Relaxed surfaces of ScVGa4 (I-4m2)

Miller indices refer to the conventional cell with roughly a = 3.9 Å, c = 24.6 Å. A slab's termination, or an adsorbate's site, needn't be the most stable one. Unless it was free, the lattice is the bulk crystal's, which may come from another functional.

A (116) slab (64 Ga, 16 Sc and 16 V atoms), relaxed in RPBE with the first 48 atoms held:
96
Lattice="11.4571 0 0 0 15.0942 0 0 0 22.3036" pbc="T T F"
V 4.297 10.627 9.799
V 10.025 10.627 9.799
Ga 2.867 13.167 9.823
Ga 8.596 13.167 9.823
Sc 2.861 3.288 9.938
Sc 8.59 3.288 9.938
Ga 4.297 0.788 9.955
Ga 10.026 0.788 9.955
Ga 1.431 0.851 9.998
Ga 7.16 0.851 9.998
Ga 4.297 5.843 9.971
Ga 10.025 5.843 9.971
Ga 2.858 8.348 9.971
Ga 8.587 8.348 9.971
Ga 0.005 8.373 9.989
Ga 5.734 8.373 9.989
Ga 1.432 10.882 9.976
Ga 7.161 10.882 9.976
Sc 0.003 13.443 10.001
Sc 5.732 13.443 10.001
Ga 5.726 3.556 10.135
Ga 11.454 3.556 10.135
V 1.432 6.095 10.143
V 7.161 6.095 10.143
V 1.432 9 12.16
V 7.161 9 12.16
Ga 5.726 11.538 12.168
Ga 11.454 11.538 12.168
Sc 0.003 1.651 12.303
Sc 5.732 1.651 12.303
Ga 1.432 4.212 12.327
Ga 7.161 4.212 12.327
Ga 0.005 6.721 12.314
Ga 2.858 6.746 12.332
Ga 5.734 6.721 12.314
Ga 8.587 6.746 12.332
Ga 4.297 9.251 12.332
Ga 10.025 9.251 12.332
Ga 1.431 14.243 12.305
Ga 7.16 14.243 12.305
Ga 4.297 14.306 12.349
Ga 10.026 14.306 12.349
Sc 2.861 11.806 12.366
Sc 8.59 11.806 12.366
Ga 2.867 1.927 12.48
Ga 8.596 1.927 12.48
V 4.297 4.467 12.505
V 10.025 4.467 12.505
Ga 1.371 2.318 7.324
Ga 7.099 2.318 7.324
Ga 5.653 9.961 7.293
Ga 11.382 9.961 7.293
Ga 4.338 2.387 7.428
Ga 10.067 2.387 7.428
Ga 4.167 12.411 7.417
Ga 9.895 12.411 7.417
Ga 0.047 14.844 7.38
Ga 5.775 14.844 7.38
Ga 1.393 7.491 7.458
Ga 7.122 7.491 7.458
Ga 2.781 9.896 7.457
Ga 8.51 9.896 7.457
Sc 0.091 4.923 7.649
Sc 5.819 4.923 7.649
Ga 2.964 5.289 7.663
Ga 8.692 5.289 7.663
V 1.299 12.247 7.698
V 7.027 12.247 7.698
Sc 2.843 14.982 7.673
Sc 8.571 14.982 7.673
V 4.342 7.694 7.938
V 10.071 7.694 7.938
V 4.342 7.4 14.366
V 10.071 7.4 14.366
Sc 2.843 0.112 14.63
Sc 8.571 0.112 14.63
V 1.299 2.847 14.605
V 7.027 2.847 14.605
Ga 2.964 9.805 14.641
Ga 8.692 9.805 14.641
Sc 0.091 10.171 14.655
Sc 5.819 10.171 14.655
Ga 2.781 5.198 14.846
Ga 8.51 5.198 14.846
Ga 1.393 7.603 14.846
Ga 7.122 7.603 14.846
Ga 0.047 0.25 14.923
Ga 5.775 0.25 14.923
Ga 4.167 2.683 14.886
Ga 9.895 2.683 14.886
Ga 4.338 12.707 14.875
Ga 10.067 12.707 14.875
Ga 5.653 5.133 15.011
Ga 11.382 5.133 15.011
Ga 1.371 12.776 14.98
Ga 7.099 12.776 14.98

A (116) slab with N added as an adsorbate (64 Ga, 1 N, 16 Sc and 16 V atoms, net moment 1.9 μB), relaxed in RPBE with the first 48 atoms held:
97
Lattice="11.4571 0 0 0 15.0942 0 0 0 22.3036" pbc="T T F"
Ga 5.653 9.961 6.043
Ga 11.382 9.961 6.043
Ga 1.371 2.318 6.074
Ga 7.099 2.318 6.074
Ga 0.047 14.844 6.13
Ga 5.775 14.844 6.13
Ga 4.338 2.387 6.178
Ga 10.067 2.387 6.178
Ga 1.393 7.491 6.208
Ga 7.122 7.491 6.208
Ga 2.781 9.896 6.207
Ga 8.51 9.896 6.207
Ga 4.167 12.411 6.167
Ga 9.895 12.411 6.167
Sc 0.091 4.923 6.399
Sc 5.819 4.923 6.399
Ga 2.964 5.289 6.413
Ga 8.692 5.289 6.413
V 1.299 12.247 6.448
V 7.027 12.247 6.448
Sc 2.843 14.982 6.423
Sc 8.571 14.982 6.423
V 4.342 7.694 6.688
V 10.071 7.694 6.688
V 4.297 10.627 8.549
V 10.025 10.627 8.549
Ga 2.867 13.167 8.573
Ga 8.596 13.167 8.573
Ga 4.297 0.788 8.705
Ga 10.026 0.788 8.705
Ga 1.431 0.851 8.748
Ga 7.16 0.851 8.748
Sc 2.861 3.288 8.688
Sc 8.59 3.288 8.688
Ga 4.297 5.843 8.721
Ga 10.025 5.843 8.721
Ga 2.858 8.348 8.721
Ga 8.587 8.348 8.721
Ga 0.005 8.373 8.739
Ga 5.734 8.373 8.739
Ga 1.432 10.882 8.726
Ga 7.161 10.882 8.726
Sc 0.003 13.443 8.751
Sc 5.732 13.443 8.751
Ga 5.726 3.556 8.885
Ga 11.454 3.556 8.885
V 1.432 6.095 8.893
V 7.161 6.095 8.893
V 1.468 9.035 10.895
V 7.19 9.054 10.901
Ga 5.713 11.584 10.931
Ga 11.446 11.577 10.941
Sc 5.675 1.685 11.052
Sc 11.385 1.691 11.077
Ga 1.373 4.281 11.072
Ga 7.122 4.305 11.054
V 4.196 4.448 11.127
V 9.952 4.465 11.101
Ga 0.045 6.703 11.054
Ga 2.823 6.735 11.092
Ga 5.761 6.704 11.061
Ga 8.559 6.759 11.08
Ga 4.316 9.27 11.061
Ga 10.045 9.273 11.058
Ga 8.578 1.944 11.19
Sc 2.837 11.78 11.201
Ga 1.342 14.238 11.231
Ga 7.06 14.214 11.175
Ga 10.01 14.273 11.186
Ga 2.829 1.952 11.258
Sc 8.56 11.802 11.27
Ga 4.265 14.282 11.269
V 4.34 7.421 13.085
V 10.094 7.421 13.075
V 7.043 2.912 13.304
Sc 8.565 0.143 13.41
Ga 2.993 9.799 13.397
Ga 8.728 9.778 13.413
Sc 0.103 10.186 13.407
Sc 5.846 10.209 13.404
Ga 4.297 2.794 13.494
V 1.411 2.884 13.451
Sc 2.788 0.195 13.601
Ga 9.846 2.762 13.556
Ga 8.536 5.233 13.569
Ga 1.399 7.628 13.575
Ga 7.12 7.636 13.591
Ga 5.779 0.332 13.691
Ga 11.397 5.144 13.705
Ga 2.815 5.237 13.66
Ga 5.684 5.198 13.704
Ga 4.252 12.658 13.738
Ga 9.955 12.621 13.795
Ga 1.332 12.775 13.755
Ga 6.987 12.874 13.82
Ga 11.304 0.326 13.996
N 1.446 1.463 14.482

A (116) slab with N added as an adsorbate (64 Ga, 1 N, 16 Sc and 16 V atoms, net moment 2.1 μB), relaxed in RPBE with the first 48 atoms held:
97
Lattice="11.4571 0 0 0 15.0942 0 0 0 22.3036" pbc="T T F"
Ga 5.653 9.961 6.043
Ga 11.382 9.961 6.043
Ga 1.371 2.318 6.074
Ga 7.099 2.318 6.074
Ga 0.047 14.844 6.13
Ga 5.775 14.844 6.13
Ga 4.338 2.387 6.178
Ga 10.067 2.387 6.178
Ga 1.393 7.491 6.208
Ga 7.122 7.491 6.208
Ga 2.781 9.896 6.207
Ga 8.51 9.896 6.207
Ga 4.167 12.411 6.167
Ga 9.895 12.411 6.167
Sc 0.091 4.923 6.399
Sc 5.819 4.923 6.399
Ga 2.964 5.289 6.413
Ga 8.692 5.289 6.413
V 1.299 12.247 6.448
V 7.027 12.247 6.448
Sc 2.843 14.982 6.423
Sc 8.571 14.982 6.423
V 4.342 7.694 6.688
V 10.071 7.694 6.688
V 4.297 10.627 8.549
V 10.025 10.627 8.549
Ga 2.867 13.167 8.573
Ga 8.596 13.167 8.573
Ga 4.297 0.788 8.705
Ga 10.026 0.788 8.705
Ga 1.431 0.851 8.748
Ga 7.16 0.851 8.748
Sc 2.861 3.288 8.688
Sc 8.59 3.288 8.688
Ga 4.297 5.843 8.721
Ga 10.025 5.843 8.721
Ga 2.858 8.348 8.721
Ga 8.587 8.348 8.721
Ga 0.005 8.373 8.739
Ga 5.734 8.373 8.739
Ga 1.432 10.882 8.726
Ga 7.161 10.882 8.726
Sc 0.003 13.443 8.751
Sc 5.732 13.443 8.751
Ga 5.726 3.556 8.885
Ga 11.454 3.556 8.885
V 1.432 6.095 8.893
V 7.161 6.095 8.893
V 1.457 9.043 10.901
V 7.196 9.05 10.897
Ga 5.705 11.577 10.916
Ga 11.435 11.584 10.927
Ga 7.086 4.302 11.042
Ga 0.024 6.679 11.046
Sc 5.692 1.693 11.092
Sc 11.409 1.673 11.08
Ga 1.382 4.298 11.071
V 4.223 4.466 11.112
Ga 5.773 6.713 11.054
Ga 2.829 6.752 11.083
Ga 8.571 6.756 11.069
Ga 4.316 9.275 11.058
Ga 10.048 9.283 11.055
Ga 8.576 1.926 11.182
Ga 2.874 1.969 11.221
V 9.879 4.403 11.193
Sc 2.831 11.79 11.24
Ga 1.359 14.214 11.178
Ga 7.103 14.24 11.195
Ga 4.31 14.259 11.195
Ga 10.02 14.265 11.238
Sc 8.554 11.79 11.26
V 4.361 7.435 13.075
V 10.104 7.457 13.064
V 1.356 2.929 13.347
Sc 2.864 0.149 13.419
V 7.33 3.015 13.409
Ga 3.006 9.799 13.411
Ga 8.733 9.791 13.416
Sc 0.12 10.211 13.398
Sc 5.851 10.229 13.393
Ga 5.707 0.15 13.636
Sc 8.581 0.194 13.556
Ga 4.233 2.738 13.622
Ga 10.161 2.784 13.585
Ga 2.84 5.23 13.579
Ga 8.554 5.364 13.572
Ga 1.413 7.646 13.571
Ga 7.1 7.669 13.58
Ga 0.097 0.207 13.655
Ga 5.683 5.153 13.721
Ga 11.449 5.24 13.737
Ga 4.295 12.679 13.738
Ga 10.056 12.702 13.769
Ga 1.378 12.811 13.835
Ga 7.098 12.823 13.877
N 8.423 2.079 14.407

A (116) slab (64 Ga, 16 Sc and 16 V atoms), relaxed in RPBE with the first 48 atoms held:
96
Lattice="11.4571 0 0 0 15.0942 0 0 0 22.3036" pbc="T T F"
Ga 5.653 9.961 6.043
Ga 11.382 9.961 6.043
Ga 1.371 2.318 6.074
Ga 7.099 2.318 6.074
Ga 0.047 14.844 6.13
Ga 5.775 14.844 6.13
Ga 4.338 2.387 6.178
Ga 10.067 2.387 6.178
Ga 1.393 7.491 6.208
Ga 7.122 7.491 6.208
Ga 2.781 9.896 6.207
Ga 8.51 9.896 6.207
Ga 4.167 12.411 6.167
Ga 9.895 12.411 6.167
Sc 0.091 4.923 6.399
Sc 5.819 4.923 6.399
Ga 2.964 5.289 6.413
Ga 8.692 5.289 6.413
V 1.299 12.247 6.448
V 7.027 12.247 6.448
Sc 2.843 14.982 6.423
Sc 8.571 14.982 6.423
V 4.342 7.694 6.688
V 10.071 7.694 6.688
V 4.297 10.627 8.549
V 10.025 10.627 8.549
Ga 2.867 13.167 8.573
Ga 8.596 13.167 8.573
Ga 4.297 0.788 8.705
Ga 10.026 0.788 8.705
Ga 1.431 0.851 8.748
Ga 7.16 0.851 8.748
Sc 2.861 3.288 8.688
Sc 8.59 3.288 8.688
Ga 4.297 5.843 8.721
Ga 10.025 5.843 8.721
Ga 2.858 8.348 8.721
Ga 8.587 8.348 8.721
Ga 0.005 8.373 8.739
Ga 5.734 8.373 8.739
Ga 1.432 10.882 8.726
Ga 7.161 10.882 8.726
Sc 0.003 13.443 8.751
Sc 5.732 13.443 8.751
Ga 5.726 3.556 8.885
Ga 11.454 3.556 8.885
V 1.432 6.095 8.893
V 7.161 6.095 8.893
V 1.462 9.042 10.9
V 7.188 9.047 10.897
Ga 5.708 11.571 10.924
Ga 11.438 11.57 10.924
Sc 5.68 1.682 11.077
Sc 11.407 1.679 11.074
Ga 1.393 4.291 11.073
Ga 7.118 4.295 11.072
V 9.955 4.449 11.124
V 4.227 4.45 11.125
Ga 0.037 6.702 11.056
Ga 2.829 6.744 11.079
Ga 5.765 6.707 11.059
Ga 8.555 6.747 11.081
Ga 4.312 9.269 11.065
Ga 10.042 9.272 11.064
Ga 2.853 1.948 11.215
Ga 8.583 1.955 11.213
Sc 2.833 11.783 11.248
Ga 1.354 14.211 11.176
Ga 7.093 14.225 11.161
Ga 4.313 14.257 11.224
Ga 10.037 14.258 11.219
Sc 8.556 11.789 11.282
V 4.333 7.417 13.077
V 10.071 7.414 13.079
V 1.301 2.878 13.34
V 7.03 2.882 13.335
Sc 2.825 0.146 13.421
Sc 8.555 0.151 13.413
Ga 2.987 9.785 13.415
Ga 8.713 9.768 13.412
Sc 0.1 10.211 13.402
Sc 5.833 10.211 13.404
Ga 4.151 2.727 13.622
Ga 9.888 2.723 13.616
Ga 2.787 5.217 13.574
Ga 8.516 5.221 13.571
Ga 1.38 7.624 13.586
Ga 7.103 7.62 13.588
Ga 0.027 0.282 13.72
Ga 5.761 0.306 13.715
Ga 11.37 5.148 13.707
Ga 5.64 5.153 13.711
Ga 4.293 12.716 13.743
Ga 10.045 12.747 13.759
Ga 1.348 12.826 13.829
Ga 7.046 12.845 13.83
